Relaxed surfaces of FeNiSb4 (P21/c)

Miller indices refer to the conventional cell with roughly a = 6.6 Å, b = 6.4 Å, c = 6.6 Å, beta = 115.0°. A slab's termination, or an adsorbate's site, needn't be the most stable one. Unless it was free, the lattice is the bulk crystal's, which may come from another functional.

A (100) slab (8 Fe, 8 Ni and 32 Sb atoms), relaxed in r2SCAN with the first 24 atoms held:
48
Lattice="9.1965 0 0 -0.1957 9.2026 0 0 0 24.3471" pbc="T T F"
Sb 1.706 1.598 10.048
Sb 7.557 2.879 10.046
Sb 6.207 6.199 10.048
Sb 2.861 7.481 10.046
Ni 0.663 3.876 10.665
Ni 5.261 3.876 10.665
Ni 0.565 8.478 10.665
Ni 5.163 8.478 10.665
Sb 7.661 0.272 11.283
Sb 4.315 1.553 11.281
Sb 2.964 4.873 11.283
Sb 8.815 6.155 11.281
Sb 0.373 2.868 13.065
Sb 6.269 4.19 13.064
Sb 4.874 7.469 13.065
Sb 1.573 8.791 13.064
Fe 4.047 0.567 13.626
Fe 8.645 0.567 13.626
Fe 3.949 5.168 13.626
Fe 8.547 5.168 13.626
Sb 6.325 1.546 14.189
Sb 3.024 2.867 14.188
Sb 1.629 6.147 14.189
Sb 7.524 7.469 14.188
Sb 2.834 0.437 7.011
Sb 8.733 1.751 7.012
Sb 7.334 5.039 7.011
Sb 4.037 6.353 7.012
Fe 1.828 2.676 7.78
Fe 6.485 2.724 7.781
Fe 1.789 7.326 7.781
Fe 6.329 7.278 7.78
Sb 4.189 3.743 8.145
Sb 8.689 8.344 8.145
Sb 5.45 0.352 8.163
Sb 0.754 4.954 8.163
Sb 0.631 0.637 16.064
Sb 8.502 3.981 16.109
Sb 5.132 5.238 16.064
Sb 3.806 8.583 16.109
Ni 7.517 1.602 16.332
Ni 2.986 1.672 16.328
Ni 2.821 6.203 16.332
Ni 7.487 6.273 16.328
Sb 5.28 2.532 17.085
Sb 2.02 3.887 17.101
Sb 0.584 7.133 17.085
Sb 6.52 8.489 17.101

A (001) slab (8 Fe, 8 Ni and 32 Sb atoms), relaxed in r2SCAN with the first 24 atoms held:
48
Lattice="6.592 0 0 -0.0135 12.8726 0 0 0 24.3492" pbc="T T F"
Sb 5.668 4.144 10.09
Sb 2.318 5.539 10.115
Sb 5.661 10.58 10.09
Sb 2.311 11.976 10.115
Fe 0 0 10.696
Ni 3.293 3.218 10.696
Fe -0.007 6.436 10.696
Ni 3.286 9.654 10.696
Sb 4.267 0.897 11.277
Sb 0.918 2.293 11.301
Sb 4.26 7.333 11.277
Sb 0.911 8.729 11.301
Sb 0.517 5.514 13.048
Sb 0.51 11.95 13.048
Sb 3.764 4.118 13.068
Sb 3.758 10.554 13.068
Ni 4.738 0.004 13.65
Fe 1.439 3.223 13.65
Ni 4.731 6.441 13.65
Fe 1.432 9.659 13.65
Sb 5.705 2.328 14.231
Sb 5.699 8.764 14.231
Sb 2.361 0.931 14.251
Sb 2.354 7.367 14.251
Sb 0.592 4.207 7.136
Sb 0.585 10.643 7.136
Sb 3.808 5.552 7.169
Sb 3.801 11.988 7.169
Fe 4.874 3.276 7.857
Fe 4.867 9.712 7.857
Ni 1.576 6.414 7.962
Ni 1.569 12.85 7.962
Sb 5.85 0.859 8.241
Sb 2.507 2.366 8.241
Sb 5.844 7.295 8.241
Sb 2.501 8.802 8.241
Sb 2.198 4.097 16.104
Sb 5.522 5.589 16.11
Sb 2.192 10.533 16.104
Sb 5.516 12.025 16.11
Ni 6.468 3.208 16.376
Ni 6.461 9.644 16.376
Fe 3.177 0.081 16.481
Fe 3.17 6.517 16.481
Sb 0.867 0.995 17.187
Sb 4.237 2.349 17.178
Sb 0.86 7.431 17.187
Sb 4.23 8.785 17.178

A (010) slab (8 Fe, 8 Ni and 32 Sb atoms), relaxed in r2SCAN with the first 24 atoms held:
48
Lattice="6.592 0 0 -0.8234 11.8163 0 0 0 25.7866" pbc="T T F"
Sb 4.281 0.563 10.388
Sb 2.375 3.538 10.359
Sb 0.573 6.471 10.388
Sb 5.259 9.446 10.359
Ni 4.752 2.935 11.285
Fe 2.898 5.889 11.285
Ni 1.044 8.843 11.285
Fe -0.81 11.797 11.285
Sb 0.537 2.332 12.21
Sb 5.223 5.306 12.181
Sb 3.421 8.24 12.21
Sb 1.515 11.215 12.181
Sb 3.785 2.35 13.607
Sb 1.98 5.28 13.576
Sb 0.077 8.258 13.607
Sb 4.865 11.188 13.576
Fe 1.459 2.93 14.503
Ni -0.395 5.884 14.503
Fe 4.343 8.838 14.503
Ni 2.489 11.792 14.503
Sb 0.938 0.58 15.429
Sb 5.726 3.51 15.399
Sb 3.822 6.488 15.429
Sb 2.018 9.418 15.399
Sb 3.763 2.151 6.946
Sb 1.718 5.316 6.929
Sb 0.056 8.059 6.946
Sb 4.602 11.225 6.929
Fe 1.472 2.906 8.05
Fe 4.357 8.814 8.05
Ni 6.132 5.894 8.212
Ni 2.424 11.803 8.212
Sb 5.592 3.474 8.814
Sb 1.884 9.382 8.814
Sb 0.822 0.443 8.852
Sb 3.706 6.351 8.852
Sb 4.14 0.497 16.971
Sb 2.275 3.376 16.993
Sb 0.432 6.405 16.971
Sb 5.159 9.284 16.993
Ni 4.707 2.898 17.569
Ni 0.999 8.807 17.569
Fe 2.905 5.857 17.739
Fe -0.803 11.765 17.739
Sb 5.193 5.067 18.833
Sb 1.486 10.975 18.833
Sb 0.272 2.345 18.886
Sb 3.156 8.253 18.886

A (11-1) slab (12 Fe, 12 Ni and 48 Sb atoms), relaxed in r2SCAN with the first 24 atoms held:
72
Lattice="9.2047 0 0 -3.926 12.9132 0 0 0 26.4867" pbc="T T F"
Sb 2.169 1.043 11.403
Sb 3.472 4.23 11.358
Sb 4.809 7.5 11.403
Sb -3.094 10.687 11.358
Sb 8.027 0.532 12.575
Sb 0.163 3.701 12.573
Sb 1.461 6.989 12.575
Sb 2.802 10.158 12.573
Fe 2.444 2.799 13.243
Fe 7.046 2.799 13.243
Ni -0.839 6.028 13.243
Ni 3.763 6.028 13.243
Fe 0.481 9.256 13.243
Fe 5.083 9.256 13.243
Ni -2.802 12.484 13.243
Ni 1.8 12.484 13.243
Sb 4.724 1.897 13.913
Sb 6.066 5.066 13.911
Sb -1.841 8.354 13.913
Sb -0.5 11.523 13.911
Sb 1.416 1.368 15.129
Sb 2.718 4.555 15.084
Sb 4.055 7.825 15.129
Sb 5.357 11.012 15.084
Sb 6.328 2.961 7.114
Sb -0.238 9.418 7.114
Sb -0.208 5.825 7.518
Sb 2.431 12.282 7.518
Sb 3.542 2.362 8.119
Sb 6.181 8.819 8.119
Sb 4.772 5.591 8.342
Sb -1.793 12.048 8.342
Fe 2.441 4.615 8.945
Fe 5.08 11.071 8.945
Fe 7.064 4.629 8.954
Fe 0.498 11.086 8.954
Ni 1.327 1.449 9.108
Ni 5.811 1.425 9.107
Ni -0.754 7.881 9.107
Ni 3.966 7.905 9.108
Sb 8.184 0.555 9.636
Sb 0.149 3.633 9.628
Sb 1.619 7.012 9.636
Sb 2.789 10.089 9.628
Sb 6.096 3.182 10.926
Sb -1.815 6.404 10.873
Sb -0.47 9.638 10.926
Sb 0.824 12.861 10.873
Sb 7.996 2.417 15.56
Sb 0.137 5.651 15.613
Sb 1.431 8.873 15.56
Sb 2.777 12.108 15.613
Sb 4.738 1.966 16.859
Sb 5.908 5.043 16.851
Sb -1.827 8.422 16.859
Sb -0.657 11.5 16.851
Ni 3.56 4.15 17.378
Ni -0.923 4.174 17.379
Ni -3.005 10.606 17.378
Ni 1.716 10.63 17.379
Fe 2.447 0.984 17.542
Fe 7.029 0.969 17.533
Fe 0.463 7.426 17.533
Fe 5.086 7.44 17.542
Sb 0.115 0.007 18.144
Sb 2.755 6.464 18.144
Sb 1.346 3.236 18.367
Sb 3.985 9.693 18.367
Sb -1.47 6.23 18.969
Sb 1.17 12.686 18.969
Sb 7.765 2.638 19.373
Sb 1.199 9.094 19.373
